Relaxed structures: K6Na6Pt6SbTe11

A second Sb atom was put on Te sites at different distances from the first, in Sb-doped KNaPtTe2. All runs used one cell of 30 atoms, in which the atoms and the lattice relaxed.

K6Na6Pt6SbTe11 (Cm), spin-polarized, relaxed in HSE06:
{"group": "Cm", "cell": {"a": 12.324, "b": 11.979, "c": 12.437, "beta": 90.86}, "sites": [["K", "2a", 0.3329, 0.5, 0.9977], ["K", "2a", 0.491, 0, 0.4997], ["K", "4b", 0.3402, 0.1685, 0.9974], ["K", "4b", 0.4912, 0.3322, 0.498], ["Na", "2a", 0.115, 0, 0.7739], ["Na", "2a", 0.2245, 0, 0.2848], ["Na", "4b", 0.113, 0.3326, 0.7738], ["Na", "4b", 0.2199, 0.3303, 0.2739], ["Pt", "2a", 0.0315, 0.5, 0.153], ["Pt", "2a", 0.303, 0.5, 0.6556], ["Pt", "4b", 0.0332, 0.1662, 0.1564], ["Pt", "4b", 0.3032, 0.1668, 0.6575], ["Sb", "2a", 0.1084, 0, 0.0456], ["Te", "2a", 0.2181, 0, 0.5464], ["Te", "2a", 0.3905, 0, 0.7683], ["Te", "2a", 0.4496, 0.5, 0.2639], ["Te", "4b", 0.1132, 0.3325, 0.0418], ["Te", "4b", 0.2193, 0.3328, 0.5434], ["Te", "4b", 0.3905, 0.3346, 0.7672], ["Te", "4b", 0.4441, 0.1632, 0.2661]]}

K6Na6Pt6SbTe11 (Cm), spin-polarized, relaxed in PBEsol:
{"group": "Cm", "cell": {"a": 12.14, "b": 11.941, "c": 12.214, "beta": 91.24}, "sites": [["K", "2a", 0.3278, 0.5, 0.9993], ["K", "2a", 0.4952, 0, 0.5024], ["K", "4b", 0.3336, 0.168, 0.9991], ["K", "4b", 0.4957, 0.3326, 0.5005], ["Na", "2a", 0.1169, 0, 0.7729], ["Na", "2a", 0.2226, 0, 0.2797], ["Na", "4b", 0.1151, 0.3325, 0.771], ["Na", "4b", 0.2193, 0.331, 0.2717], ["Pt", "2a", 0.0289, 0.5, 0.1527], ["Pt", "2a", 0.3064, 0.5, 0.6563], ["Pt", "4b", 0.0292, 0.1663, 0.156], ["Pt", "4b", 0.3069, 0.1668, 0.6584], ["Sb", "2a", 0.1033, 0, 0.0416], ["Te", "2a", 0.2224, 0, 0.5437], ["Te", "2a", 0.3936, 0, 0.7727], ["Te", "2a", 0.4475, 0.5, 0.267], ["Te", "4b", 0.1073, 0.3325, 0.038], ["Te", "4b", 0.2236, 0.3327, 0.5404], ["Te", "4b", 0.3934, 0.3348, 0.7716], ["Te", "4b", 0.4435, 0.1633, 0.2691]]}

K6Na6Pt6SbTe11 (Cm), spin-polarized, relaxed in r2SCAN:
{"group": "Cm", "cell": {"a": 12.26, "b": 11.988, "c": 12.388, "beta": 90.88}, "sites": [["K", "2a", 0.3339, 0.5, 0.9983], ["K", "2a", 0.4906, 0, 0.5006], ["K", "4b", 0.3398, 0.1682, 0.9982], ["K", "4b", 0.4911, 0.3324, 0.499], ["Na", "2a", 0.1173, 0, 0.7736], ["Na", "2a", 0.2219, 0, 0.2824], ["Na", "4b", 0.1157, 0.3327, 0.7729], ["Na", "4b", 0.2178, 0.331, 0.2733], ["Pt", "2a", 0.0303, 0.5, 0.1533], ["Pt", "2a", 0.304, 0.5, 0.6558], ["Pt", "4b", 0.0322, 0.1658, 0.1561], ["Pt", "4b", 0.3042, 0.1668, 0.6575], ["Sb", "2a", 0.1088, 0, 0.0444], ["Te", "2a", 0.2177, 0, 0.5449], ["Te", "2a", 0.3928, 0, 0.7697], ["Te", "2a", 0.4472, 0.5, 0.2655], ["Te", "4b", 0.1132, 0.3327, 0.0405], ["Te", "4b", 0.2189, 0.3329, 0.542], ["Te", "4b", 0.3928, 0.3345, 0.7687], ["Te", "4b", 0.4419, 0.1636, 0.2676]]}

K3Na3Pt3SbTe5 (Cm), close pair, relaxed in HSE06:
{"group": "Cm", "cell": {"a": 12.328, "b": 12.113, "c": 12.392, "beta": 90.41}, "sites": [["K", "2a", 0.1588, 0, 0.495], ["K", "2a", 0.4869, 0, 0.0288], ["K", "4b", 0.0088, 0.1699, 0.9934], ["K", "4b", 0.1625, 0.3301, 0.5058], ["Na", "2a", 0.2739, 0.5, 0.2264], ["Na", "2a", 0.3896, 0.5, 0.7225], ["Na", "4b", 0.2773, 0.1717, 0.2241], ["Na", "4b", 0.3891, 0.17, 0.7245], ["Pt", "2a", 0.2005, 0, 0.8436], ["Pt", "2a", 0.4729, 0, 0.3439], ["Pt", "4b", 0.2141, 0.3275, 0.8307], ["Pt", "4b", 0.4658, 0.3338, 0.3442], ["Sb", "2a", 0.1082, 0.5, 0.7656], ["Sb", "2a", 0.2535, 0.5, 0.9519], ["Te", "2a", 0.046, 0, 0.2299], ["Te", "2a", 0.3824, 0.5, 0.4555], ["Te", "4b", 0.0565, 0.3299, 0.2366], ["Te", "4b", 0.1166, 0.1611, 0.7265], ["Te", "4b", 0.2841, 0.1645, 0.9567], ["Te", "4b", 0.389, 0.1649, 0.456]]}

K3Na3Pt3SbTe5 (Cm), close pair, relaxed in PBEsol:
{"group": "Cm", "cell": {"a": 12.129, "b": 12.062, "c": 12.182, "beta": 90.16}, "sites": [["K", "2a", 0.3175, 0.5, 0.9755], ["K", "2a", 0.4962, 0, 0.5061], ["K", "4b", 0.3353, 0.1688, 0.0065], ["K", "4b", 0.4992, 0.3308, 0.4963], ["Na", "2a", 0.11, 0, 0.7721], ["Na", "2a", 0.2227, 0, 0.2755], ["Na", "4b", 0.1124, 0.3303, 0.7731], ["Na", "4b", 0.2213, 0.3301, 0.2734], ["Pt", "2a", 0.0297, 0.5, 0.1555], ["Pt", "2a", 0.3088, 0.5, 0.6577], ["Pt", "4b", 0.0429, 0.1712, 0.167], ["Pt", "4b", 0.303, 0.1663, 0.6569], ["Sb", "2a", 0.0874, 0, 0.0448], ["Sb", "2a", 0.4403, 0.5, 0.2424], ["Te", "2a", 0.2206, 0, 0.5418], ["Te", "2a", 0.384, 0, 0.7736], ["Te", "4b", 0.1112, 0.3355, 0.0394], ["Te", "4b", 0.2259, 0.3348, 0.5417], ["Te", "4b", 0.3925, 0.3305, 0.7685], ["Te", "4b", 0.4476, 0.1616, 0.2749]]}

K3Na3Pt3SbTe5 (Cm), close pair, relaxed in r2SCAN:
{"group": "Cm", "cell": {"a": 12.251, "b": 12.118, "c": 12.342, "beta": 90.17}, "sites": [["K", "2a", 0.1586, 0, 0.4947], ["K", "2a", 0.4888, 0, 0.0266], ["K", "4b", 0.007, 0.1687, 0.994], ["K", "4b", 0.1617, 0.3309, 0.5055], ["Na", "2a", 0.2771, 0.5, 0.2265], ["Na", "2a", 0.3891, 0.5, 0.7223], ["Na", "4b", 0.2799, 0.1702, 0.2253], ["Na", "4b", 0.3867, 0.1699, 0.7256], ["Pt", "2a", 0.1981, 0, 0.8442], ["Pt", "2a", 0.4735, 0, 0.3434], ["Pt", "4b", 0.2122, 0.3287, 0.8314], ["Pt", "4b", 0.4674, 0.3337, 0.3439], ["Sb", "2a", 0.1078, 0.5, 0.7607], ["Sb", "2a", 0.2574, 0.5, 0.9517], ["Te", "2a", 0.0498, 0, 0.2286], ["Te", "2a", 0.3826, 0.5, 0.4566], ["Te", "4b", 0.0592, 0.3303, 0.2347], ["Te", "4b", 0.1133, 0.1614, 0.7261], ["Te", "4b", 0.2828, 0.1644, 0.9587], ["Te", "4b", 0.3883, 0.1652, 0.4571]]}

K3Na3Pt3SbTe5 (Cm), middle pair, spin-polarized, relaxed in HSE06:
{"group": "Cm", "cell": {"a": 12.333, "b": 11.992, "c": 12.435, "beta": 91.59}, "sites": [["K", "2a", 0.0064, 0.5, 0.996], ["K", "2a", 0.1571, 0, 0.4969], ["K", "4b", 0.1568, 0.3343, 0.4981], ["K", "4b", 0.4987, 0.3347, 0.9954], ["Na", "2a", 0.2805, 0.5, 0.7733], ["Na", "2a", 0.3834, 0.5, 0.2743], ["Na", "4b", 0.2829, 0.1658, 0.7737], ["Na", "4b", 0.3897, 0.1628, 0.2831], ["Pt", "2a", 0.2033, 0, 0.158], ["Pt", "2a", 0.4713, 0, 0.6587], ["Pt", "4b", 0.2, 0.3324, 0.1538], ["Pt", "4b", 0.4711, 0.3334, 0.6572], ["Sb", "4b", 0.2743, 0.1654, 0.0439], ["Te", "2a", 0.0599, 0, 0.7677], ["Te", "2a", 0.1083, 0.5, 0.2656], ["Te", "2a", 0.2793, 0.5, 0.0411], ["Te", "2a", 0.386, 0.5, 0.5438], ["Te", "4b", 0.06, 0.3323, 0.7685], ["Te", "4b", 0.1138, 0.1693, 0.2627], ["Te", "4b", 0.385, 0.1662, 0.5461]]}

K3Na3Pt3SbTe5 (Cm), middle pair, spin-polarized, relaxed in PBEsol:
{"group": "Cm", "cell": {"a": 12.138, "b": 11.957, "c": 12.193, "beta": 92.5}, "sites": [["K", "2a", 0.1615, 0, 0.5], ["K", "2a", 0.4969, 0, 0.9966], ["K", "4b", 0.1611, 0.334, 0.5014], ["K", "4b", 0.4913, 0.3343, 0.9972], ["Na", "2a", 0.2832, 0.5, 0.7698], ["Na", "2a", 0.384, 0.5, 0.2719], ["Na", "4b", 0.2856, 0.1658, 0.7716], ["Na", "4b", 0.3888, 0.1639, 0.2786], ["Pt", "2a", 0.1977, 0, 0.1556], ["Pt", "2a", 0.4763, 0, 0.661], ["Pt", "4b", 0.1955, 0.3325, 0.1523], ["Pt", "4b", 0.4754, 0.3335, 0.659], ["Sb", "4b", 0.2678, 0.1656, 0.0389], ["Te", "2a", 0.0641, 0, 0.7737], ["Te", "2a", 0.1088, 0.5, 0.2682], ["Te", "2a", 0.271, 0.5, 0.0362], ["Te", "2a", 0.3904, 0.5, 0.541], ["Te", "4b", 0.0646, 0.3318, 0.7746], ["Te", "4b", 0.1132, 0.1692, 0.2658], ["Te", "4b", 0.3897, 0.166, 0.5438]]}

K3Na3Pt3SbTe5 (Cm), middle pair, spin-polarized, relaxed in r2SCAN:
{"group": "Cm", "cell": {"a": 12.262, "b": 11.999, "c": 12.393, "beta": 91.65}, "sites": [["K", "2a", 0.0058, 0.5, 0.9966], ["K", "2a", 0.1567, 0, 0.4981], ["K", "4b", 0.1562, 0.3343, 0.4992], ["K", "4b", 0.4994, 0.3344, 0.9962], ["Na", "2a", 0.2832, 0.5, 0.7725], ["Na", "2a", 0.3821, 0.5, 0.2738], ["Na", "4b", 0.2852, 0.166, 0.7729], ["Na", "4b", 0.3877, 0.1636, 0.2813], ["Pt", "2a", 0.2025, 0, 0.157], ["Pt", "2a", 0.472, 0, 0.6587], ["Pt", "4b", 0.199, 0.3319, 0.1535], ["Pt", "4b", 0.4719, 0.3334, 0.6574], ["Sb", "4b", 0.2748, 0.1655, 0.0427], ["Te", "2a", 0.062, 0, 0.7692], ["Te", "2a", 0.1063, 0.5, 0.2672], ["Te", "2a", 0.2792, 0.5, 0.0399], ["Te", "2a", 0.3854, 0.5, 0.5424], ["Te", "4b", 0.0621, 0.3324, 0.7699], ["Te", "4b", 0.1118, 0.169, 0.2644], ["Te", "4b", 0.3843, 0.1664, 0.5447]]}

K3Na3Pt3SbTe5 (P1), far pair, spin-polarized, relaxed in HSE06:
30
Lattice="6.0198 6.1706 0.0058 -5.9949 6.1458 0.012 -0.006 0.017 12.4556" pbc="T T T"
K 0.001 2.175 0.029
K 1.978 8.246 0.03
K -1.973 8.327 0.036
Na 4.012 5.39 2.827
Na 0.045 5.539 2.795
Na -4.053 5.552 2.792
Te 1.995 2.743 2.881
Te 0.028 8.892 2.909
Sb -2.027 2.725 2.998
Pt -0.007 1.649 4.246
Pt -1.991 7.839 4.269
Pt 2.013 7.795 4.281
Te 4.027 6.83 5.648
Te -3.956 6.766 5.669
Te -0.037 6.79 5.713
K 2 4.005 6.223
K 0.028 10.16 6.253
K -1.976 4.014 6.379
Na -3.957 6.877 8.899
Na -0.043 6.823 9.035
Na 4.061 6.837 9.073
Te 0.07 3.414 9.158
Te -2.022 9.613 9.151
Te 2.008 9.647 9.195
Pt -1.999 4.519 10.504
Pt 0.024 10.705 10.535
Pt 2.012 4.54 10.559
Sb -3.986 5.478 11.882
Te -0.013 5.544 11.928
Te 4.021 5.566 11.954

K3Na3Pt3SbTe5 (P1), far pair, spin-polarized, relaxed in PBEsol:
30
Lattice="6.0163 6.0762 0.0332 -5.9742 6.0349 0.0451 -0.0121 0.0784 12.1983" pbc="T T T"
K 0.002 2.014 0.031
K 1.983 8.009 0.054
K -1.967 8.072 0.058
Te 1.999 2.775 2.773
Na 3.997 5.4 2.815
Na -4.027 5.472 2.791
Na 0.012 5.458 2.826
Te 0.027 8.807 2.837
Sb -2.042 2.729 2.859
Pt -0.004 1.726 4.145
Pt -1.983 7.795 4.215
Pt 2.006 7.753 4.223
Te -3.954 6.77 5.625
Te 4.033 6.836 5.603
Te -0.029 6.794 5.679
K 2.011 4.064 6.084
K 0.046 10.11 6.149
K -1.973 4.055 6.215
Na -3.933 6.767 8.834
Te 0.075 3.383 8.938
Na -0.02 6.743 8.93
Na 4.055 6.774 8.935
Te -2.001 9.475 8.963
Te 2.022 9.492 9.004
Pt -1.984 4.414 10.315
Pt 2.014 4.47 10.356
Pt 0.039 10.5 10.375
Sb -3.968 5.351 11.716
Te -0.007 5.401 11.764
Te 4.019 5.437 11.768

K3Na3Pt3SbTe5 (P1), far pair, spin-polarized, relaxed in r2SCAN:
30
Lattice="6.0246 6.1354 0.0055 -5.9991 6.1103 0.012 -0.0064 0.0167 12.4031" pbc="T T T"
K 0.002 2.153 0.021
K 1.984 8.207 0.027
K -1.978 8.273 0.021
Na 4.01 5.406 2.815
Na -4.05 5.54 2.789
Na 0.035 5.528 2.8
Te 1.999 2.757 2.855
Te 0.023 8.871 2.88
Sb -2.028 2.732 2.961
Pt -0.012 1.659 4.225
Pt -1.994 7.809 4.256
Pt 2.019 7.771 4.257
Te 4.028 6.789 5.642
Te -3.963 6.729 5.667
Te -0.032 6.755 5.71
K 2.004 3.985 6.191
K 0.028 10.108 6.22
K -1.979 3.99 6.331
Na -3.958 6.801 8.899
Na -0.03 6.758 9.01
Na 4.056 6.776 9.036
Te 0.065 3.364 9.098
Te -2.018 9.528 9.089
Te 2.012 9.557 9.135
Pt -2.004 4.478 10.463
Pt 2.014 4.496 10.507
Pt 0.031 10.628 10.491
Sb -3.989 5.448 11.848
Te -0.009 5.509 11.894
Te 4.022 5.532 11.913
